Relaxed structures from a DFT study of B at the Σ9 (221)[1-10] symmetric tilt grain boundary in fcc Cu

They can include metastable forms and reference structures, such as a clean host or a free molecule. Learned potentials proposed many of the starting structures, and made any amorphous part.

A slab (BCu160), relaxed in r2SCAN with the first 24 atoms held:
161
Lattice="5.0567 7.5851 0 -5.0567 7.5851 0 0 0 36.21" pbc="T T F"
Cu -3.795 8.882 16.549
Cu -1.267 8.882 16.549
Cu 1.262 8.882 16.549
Cu 3.79 8.882 16.549
Cu -2.531 6.708 17.066
Cu -0.002 6.707 17.066
Cu 2.526 6.708 17.066
Cu -0.002 14.293 17.066
Cu -1.267 4.665 17.564
Cu 1.262 4.665 17.564
Cu -1.267 12.25 17.564
Cu 1.262 12.25 17.564
Cu -0.002 0.872 18.65
Cu -2.531 8.457 18.65
Cu -0.002 8.457 18.65
Cu 2.526 8.457 18.65
Cu -1.267 2.915 19.148
Cu 1.262 2.915 19.148
Cu -1.267 10.5 19.148
Cu 1.262 10.5 19.148
Cu -2.531 5.089 19.665
Cu -0.002 5.089 19.665
Cu 2.526 5.089 19.665
Cu -0.002 12.674 19.665
Cu 0 8.136 6.09
Cu -2.197 6.72 6.451
Cu 2.201 6.721 6.45
Cu 0.005 14.3 6.458
B 0.005 6.275 6.716
Cu -1.221 4.589 6.994
Cu 1.228 4.588 6.994
Cu -1.301 12.274 6.973
Cu 1.309 12.272 6.972
Cu 0.003 2.482 7.539
Cu -2.51 10.121 7.516
Cu 2.515 10.12 7.516
Cu 0.002 10.188 7.517
Cu -3.759 8.016 8.067
Cu 3.764 8.015 8.066
Cu -1.244 8.076 8.188
Cu 1.247 8.075 8.188
Cu 0.003 13.504 8.749
Cu -2.524 5.916 8.771
Cu 0.003 5.91 8.793
Cu 2.529 5.917 8.771
Cu -1.262 3.761 9.333
Cu 1.265 3.761 9.333
Cu -1.269 11.376 9.325
Cu 1.272 11.375 9.324
Cu 0.003 1.644 9.907
Cu -2.534 9.261 9.931
Cu 2.54 9.26 9.93
Cu 0.002 9.296 9.967
Cu -3.788 7.165 10.528
Cu 3.793 7.165 10.528
Cu -1.26 7.177 10.552
Cu 1.264 7.177 10.553
Cu -0.001 5.045 11.131
Cu -2.52 5.052 11.117
Cu 2.52 5.052 11.118
Cu 0 12.638 11.104
Cu -1.256 2.933 11.706
Cu 1.258 2.933 11.707
Cu -1.273 10.535 11.717
Cu 1.274 10.534 11.717
Cu 0.001 0.84 12.321
Cu -2.531 8.434 12.333
Cu 0.001 8.44 12.344
Cu 2.533 8.433 12.333
Cu -3.791 6.326 12.906
Cu -1.263 6.331 12.916
Cu 1.264 6.33 12.916
Cu 3.794 6.326 12.906
Cu -2.521 4.205 13.485
Cu 0.001 4.2 13.493
Cu 2.523 4.204 13.486
Cu 0.001 11.791 13.48
Cu -1.261 2.107 14.116
Cu 1.261 2.107 14.116
Cu -1.267 9.697 14.119
Cu 1.266 9.697 14.119
Cu -0.002 0.014 14.719
Cu -2.532 7.602 14.722
Cu -0.001 7.604 14.726
Cu 2.529 7.601 14.722
Cu -1.265 5.471 15.249
Cu 1.263 5.47 15.249
Cu -1.265 13.054 15.246
Cu 1.262 13.054 15.245
Cu -0.001 3.351 15.896
Cu -2.531 10.938 15.89
Cu -0.002 10.939 15.888
Cu 2.528 10.938 15.889
Cu -3.794 7.145 20.324
Cu -1.266 7.145 20.324
Cu 1.263 7.145 20.325
Cu 3.792 7.145 20.324
Cu -0.001 1.678 20.967
Cu -2.53 9.264 20.967
Cu -0.002 9.263 20.967
Cu 2.527 9.264 20.967
Cu -1.265 3.81 21.493
Cu 1.263 3.81 21.492
Cu -1.265 11.395 21.492
Cu 1.264 11.395 21.493
Cu -2.529 5.902 22.097
Cu 0 5.901 22.097
Cu 2.529 5.902 22.097
Cu 0 13.487 22.098
Cu -3.793 7.996 22.728
Cu -1.264 7.996 22.727
Cu 1.264 7.996 22.727
Cu 3.792 7.996 22.727
Cu 0.001 2.537 23.303
Cu -2.528 10.123 23.303
Cu 0.001 10.123 23.302
Cu 2.53 10.122 23.303
Cu -1.264 4.64 23.884
Cu 1.264 4.64 23.884
Cu -1.264 12.226 23.884
Cu 1.264 12.226 23.884
Cu -2.528 6.734 24.503
Cu 0 6.733 24.502
Cu 2.528 6.733 24.503
Cu 0 14.319 24.504
Cu -3.792 8.847 25.093
Cu -1.264 8.848 25.093
Cu 1.264 8.848 25.092
Cu 3.793 8.847 25.093
Cu 0.001 3.382 25.677
Cu -2.527 10.967 25.678
Cu 0.001 10.967 25.677
Cu 2.53 10.967 25.677
Cu -1.262 5.468 26.286
Cu 1.266 5.468 26.286
Cu -1.262 13.054 26.287
Cu 1.266 13.054 26.287
Cu -2.527 7.577 26.876
Cu 0.002 7.577 26.875
Cu 2.53 7.577 26.875
Cu 0.002 15.162 26.876
Cu -1.262 2.126 27.439
Cu 1.267 2.126 27.44
Cu -1.262 9.711 27.439
Cu 1.266 9.711 27.439
Cu -2.526 4.263 28.107
Cu 0.002 4.263 28.107
Cu 2.531 4.263 28.107
Cu 0.002 11.848 28.106
Cu -3.79 6.336 28.67
Cu -1.262 6.337 28.669
Cu 1.266 6.337 28.669
Cu 3.794 6.337 28.669
Cu 0.002 0.838 29.223
Cu -2.526 8.422 29.223
Cu 0.002 8.423 29.222
Cu 2.53 8.423 29.222
Cu -1.262 2.909 29.733
Cu 1.266 2.909 29.734
Cu -1.262 10.493 29.734
Cu 1.266 10.494 29.733
